Relaxed surfaces of C25BLaBa3F5 (P3)

Miller indices refer to the conventional cell with roughly a = 9.0 Å, c = 6.0 Å. A slab's termination, or an adsorbate's site, needn't be the most stable one. Unless it was free, the lattice is the bulk crystal's, which may come from another functional.

A (0001) slab (2 B, 6 Ba, 50 C, 10 F and 2 La atoms), relaxed in r2SCAN with the first 35 atoms held:
70
Lattice="8.9658 0 0 -4.4829 7.7646 0 0 0 24.9664" pbc="T T F"
La 0 5.176 10.548
F -0.189 2.936 11.059
F 2.035 6.133 11.059
F -1.846 6.46 11.059
F 0 0 11.172
Ba 6.722 1.108 11.172
Ba 2.082 1.389 11.172
F 4.483 2.588 11.175
Ba 4.645 5.267 11.172
B 0 5.176 13.791
C 0.693 2.765 14.043
C -0.35 3.733 13.966
C 1.425 5.595 13.966
C -2.435 5.782 14.043
C -1.075 6.201 13.966
C 1.742 6.982 14.043
C 5.165 0.197 14.079
C 1.381 0.392 14.102
C 2.759 0.807 14.106
C 7.936 1 14.102
C 0.357 1.386 14.094
C 5.509 1.595 14.116
C 6.887 1.986 14.106
C 3.11 2.196 14.116
C 4.483 2.588 14.121
C 2.071 3.193 14.079
C -1.729 3.37 14.058
C 4.83 3.974 14.116
C 6.213 4.375 14.079
C 2.429 4.582 14.058
C 3.802 4.972 14.106
C 4.132 6.373 14.102
C -3.462 6.762 14.094
C 3.104 7.381 14.094
C -0.7 7.577 14.058
B 0 5.176 7.88
C -0.355 3.73 8.046
C 1.43 5.592 8.046
C -1.075 6.207 8.046
C 0.691 2.766 8.12
C -1.729 3.364 8.135
C 2.434 4.585 8.135
C -2.433 5.784 8.12
C 1.742 6.98 8.12
C -0.705 7.58 8.135
C 5.168 0.198 8.153
C 1.378 0.395 8.163
C 2.756 0.811 8.16
C 7.934 0.996 8.163
C 0.353 1.383 8.161
C 5.509 1.59 8.163
C 6.885 1.981 8.16
C 3.105 2.199 8.163
C 4.483 2.588 8.158
C 2.07 3.191 8.153
C 4.835 3.976 8.163
C 6.211 4.376 8.153
C 3.808 4.973 8.16
C 4.136 6.373 8.163
C -3.462 6.767 8.161
C 3.108 7.379 8.161
La 0 5.176 16.304
Ba 6.741 1.093 16.779
Ba 2.059 1.38 16.779
Ba 4.648 5.292 16.779
F -0.092 3.01 17.262
F 1.922 6.18 17.262
F -1.83 6.339 17.262
F 4.483 2.588 17.41
F 0 0 17.514

A (0001) slab (4 B, 12 Ba, 100 C, 20 F and 4 La atoms), relaxed in r2SCAN with the first 18 atoms held:
140
Lattice="8.9658 0 0 0 15.5292 0 0 0 27.5822" pbc="T T F"
La 0 5.176 13.791
La 4.483 12.941 13.791
F 8.777 2.936 14.302
F 2.035 6.133 14.302
F 7.12 6.46 14.302
F 4.294 10.7 14.302
F 6.518 13.898 14.302
F 2.637 14.225 14.302
F 0 0 14.414
Ba 6.722 1.108 14.415
Ba 2.082 1.389 14.415
F 4.483 2.588 14.418
Ba 4.645 5.267 14.415
F 4.483 7.765 14.414
Ba 2.239 8.873 14.415
Ba 6.565 9.154 14.415
F 0 10.353 14.418
Ba 0.162 13.032 14.415
F 1.507 4.741 7.679
F 7.934 8.413 7.84
F 6.009 6.315 7.896
F 3.517 7.769 7.888
F 5.453 11.523 7.927
F 8.441 0.533 7.963
F 3.789 2.736 8.047
F 7.797 3.458 8.028
F 2.048 13.517 8.135
F 5.854 14.568 8.22
Ba 8.419 6.056 8.438
Ba 5.616 8.961 8.43
Ba 3.801 5.415 8.528
Ba 6.072 1.667 8.624
Ba 1.16 2.376 8.56
Ba 8.463 13.686 8.692
La 4.165 13.085 9.022
B 8.513 3.73 11.25
C 0.241 1.324 11.332
C 8.161 2.282 11.302
C 0.979 4.146 11.282
C 7.441 4.769 11.324
C 1.293 5.545 11.285
C 2.663 5.94 11.347
C 7.808 6.149 11.338
C 0.234 6.525 11.329
C 5.411 6.719 11.335
C 6.782 7.145 11.331
C 3.001 7.317 11.333
C 4.38 7.706 11.323
C 1.95 8.299 11.342
C 4.711 9.082 11.338
C 2.292 9.675 11.338
C 3.667 10.039 11.31
B 4.024 11.474 11.345
C 5.781 13.303 11.343
C 7.495 15.083 11.342
C 8.871 15.464 11.331
C 5.063 0.159 11.409
C 6.439 0.538 11.385
C 2.653 0.757 11.354
C 4.038 1.157 11.39
C 1.62 1.75 11.372
C 6.788 1.924 11.389
C 4.385 2.541 11.392
C 5.766 2.94 11.399
C 1.989 3.142 11.387
C 3.366 3.529 11.397
C 6.086 4.338 11.378
C 3.685 4.933 11.408
C 5.055 5.333 11.374
C 0.577 7.918 11.38
C 7.132 8.523 11.352
C 8.517 8.913 11.377
C 6.1 9.516 11.365
C 8.865 10.297 11.368
C 1.274 10.688 11.378
C 6.468 10.898 11.374
C 7.843 11.284 11.375
C 5.459 11.904 11.356
C 1.594 12.086 11.41
C 2.951 12.52 11.428
C 8.167 12.69 11.402
C 0.572 13.081 11.394
C 7.152 13.696 11.356
C 3.316 13.911 11.418
C 4.717 14.293 11.387
C 0.933 14.485 11.357
C 2.299 14.908 11.356
B 7.322 4.56 16.668
C 8.788 4.981 16.749
C 6.979 3.114 17.018
C 0.834 3.965 17.09
C 0.134 6.356 17.131
C 8.043 2.141 17.236
C 0.454 2.571 17.239
C 6.301 5.574 17.169
C 8.041 7.352 17.229
B 2.87 12.32 17.223
C 4.308 12.737 17.193
C 5.618 2.741 17.276
C 3.226 3.367 17.343
C 4.592 3.757 17.329
C 2.205 4.359 17.265
C 2.544 5.749 17.313
C 1.497 6.749 17.304
C 6.656 6.968 17.269
C 8.384 8.727 17.333
C 3.562 9.906 17.341
C 4.943 10.335 17.334
C 2.517 10.865 17.282
C 5.312 11.727 17.268
C 6.684 12.118 17.341
C 1.796 13.356 17.326
C 4.612 14.124 17.266
C 3.554 15.107 17.323
C 1.139 0.194 17.426
C 6.322 0.369 17.378
C 7.702 0.76 17.397
C 3.894 0.969 17.367
C 5.271 1.366 17.359
C 1.485 1.58 17.394
C 2.868 1.966 17.371
C 4.939 5.156 17.359
C 3.904 6.142 17.404
C 4.259 7.539 17.43
C 5.634 7.949 17.396
C 1.839 8.128 17.392
C 3.233 8.517 17.419
C 0.796 9.122 17.363
C 5.974 9.348 17.399
C 7.356 9.738 17.379
C 1.144 10.501 17.352
C 7.713 11.126 17.377
C 0.121 11.522 17.383
C 0.442 12.926 17.415
C 7.006 13.517 17.382
C 8.373 13.915 17.44
C 5.983 14.521 17.35
C 2.162 14.729 17.363
C 8.727 15.302 17.445
La 8.083 4.335 18.985

A (11-20) slab (5 B, 15 Ba, 125 C, 25 F and 5 La atoms), relaxed in r2SCAN with the first 37 atoms held:
175
Lattice="5.8911 0 0 0 15.5292 0 0 0 38.1705" pbc="T T F"
C 0.049 15.137 16.822
C 5.804 9.934 16.866
C 0.026 3.39 17.171
C 5.882 8.547 17.183
C 5.882 1.982 17.489
F 2.897 9.396 17.476
C 0.026 12.336 17.512
Ba 3.011 14.14 17.523
Ba 3.011 6.656 17.68
C 0.053 5.779 17.846
C 0.005 10.947 17.87
F 2.897 1.304 18.078
C 0.005 4.395 18.195
C 0.053 14.722 18.2
C 0.042 8.148 18.545
C 0.063 13.333 18.551
C 5.804 1.564 18.849
C 0.049 6.765 18.894
C 0.005 0.187 19.224
C 0.053 10.557 19.243
C 5.804 4.031 19.574
C 0.049 9.156 19.573
F 2.897 4.829 19.735
La 2.387 2.588 19.924
B 5.629 2.588 19.924
F 3.01 7.765 19.924
C 0.068 12.941 19.924
F 3.014 12.941 19.924
Ba 3.011 10.262 20.086
C 0.042 6.379 20.281
C 0.063 11.556 20.271
C 5.882 5 20.616
C 0.026 15.332 20.606
C 0.042 8.767 20.945
C 0.063 13.934 20.95
C 5.804 2.17 21.349
C 0.049 7.373 21.305
C 0.802 9.867 8.135
C 0.803 8.64 8.332
Ba 3.643 7.402 8.486
C 1.642 3.344 8.581
C 0.936 12.363 8.588
Ba 3.47 13.704 8.692
C 1.316 2.157 8.841
C 0.739 11.038 8.916
C 1.265 5.857 8.976
F 3.675 9.793 8.958
C 1.231 4.515 9.338
C 0.937 14.677 9.293
C 0.724 13.313 9.64
C 0.681 8.129 9.662
C 0.831 1.487 9.967
C 0.818 6.752 9.986
C 0.671 0.106 10.274
C 0.509 10.555 10.303
F 3.599 0.138 10.542
C 0.506 9.156 10.646
La 3.396 2.425 10.726
C 0.764 4.05 10.653
B 0.549 2.596 10.98
F 3.532 7.637 10.992
C 0.44 12.922 10.995
F 3.378 12.747 11.128
Ba 3.4 10.202 11.314
C 0.393 11.544 11.333
C 0.588 6.379 11.359
C 0.563 4.998 11.69
C 0.365 15.307 11.656
F 3.579 4.389 11.757
C 0.384 8.763 12.014
C 0.308 13.925 12.004
C 0.234 2.172 12.384
C 0.401 7.37 12.367
C 0.217 0.778 12.694
C 0.234 11.143 12.706
F 3.129 1.703 12.953
C 0.347 4.565 13.049
C 0.211 9.744 13.03
Ba 3.179 14.571 12.978
Ba 3.243 6.372 13.174
C 0.219 3.179 13.388
C 0.176 13.536 13.378
C 0.281 6.952 13.735
C 0.109 12.161 13.72
F 3.058 9.001 13.767
C 0.134 0.38 14.061
C 0.263 5.561 14.078
C 0.032 9.319 14.378
C 0.119 14.532 14.414
C 0.126 2.791 14.761
C 0.128 7.949 14.75
C 0.092 1.39 15.091
C 5.842 11.794 15.089
F 2.949 12.59 15.331
C 0.148 5.172 15.447
B 5.676 10.349 15.436
F 3.049 15.498 15.39
Ba 3.059 2.468 15.506
La 2.444 10.388 15.474
F 3.089 5.141 15.56
C 0.106 3.79 15.789
C 0.062 14.143 15.8
C 0.065 7.562 16.128
C 0.005 12.767 16.13
C 0.049 0.998 16.463
C 0.095 6.17 16.47
C 0.067 11.15 21.649
C 5.887 0.782 21.664
F 2.916 1.395 21.743
C 0.041 4.565 21.99
C 0.063 9.746 21.972
Ba 3.038 6.439 22.101
C 0.029 3.177 22.349
C 0.077 13.536 22.322
Ba 3.03 14.287 22.285
F 3.032 10.67 22.595
C 0.097 6.949 22.679
C 0.079 12.152 22.668
C 0.073 0.381 23.024
C 0.114 5.56 23.02
C 0.1 9.307 23.32
C 0.092 14.526 23.368
C 0.132 2.784 23.717
C 0.14 7.943 23.69
C 0.105 11.788 24.04
C 0.128 1.389 24.052
F 3.134 5.051 24.228
F 3.116 8.177 24.198
C 0.203 5.166 24.386
B 0.125 10.338 24.391
F 3.068 12.824 24.42
F 3.088 0.125 24.463
C 0.213 3.784 24.738
C 0.129 14.136 24.744
La 3.065 10.506 24.899
Ba 3.17 2.586 25.02
C 0.243 7.555 25.069
C 0.149 12.755 25.079
C 0.181 0.995 25.422
C 0.305 6.161 25.4
C 0.232 9.919 25.822
C 0.163 15.13 25.759
C 0.334 3.384 26.107
C 0.304 8.525 26.122
Ba 3.362 6.636 26.322
C 0.269 12.324 26.448
C 0.275 1.989 26.453
Ba 3.153 14.341 26.606
C 0.5 5.756 26.761
C 0.337 10.939 26.812
F 3.344 9.145 26.92
F 3.289 11.82 26.992
F 3.577 4.135 27.142
C 0.564 4.377 27.105
C 0.24 14.708 27.139
F 3.27 1.363 27.383
C 0.537 8.12 27.477
C 0.342 13.312 27.484
C 0.359 1.586 27.82
C 0.723 6.738 27.786
C 0.346 0.208 28.125
C 0.582 10.57 28.18
C 0.938 4 28.437
C 0.714 9.169 28.452
B 0.757 2.563 28.888
C 0.623 12.858 28.862
La 3.306 2.973 29.132
C 1.357 6.261 29.058
Ba 3.503 10.506 29.143
C 0.787 11.507 29.221
C 1.615 4.923 29.307
C 0.622 15.207 29.396
C 1.258 8.637 29.66
C 0.757 14 29.703
C 1.548 7.438 29.819
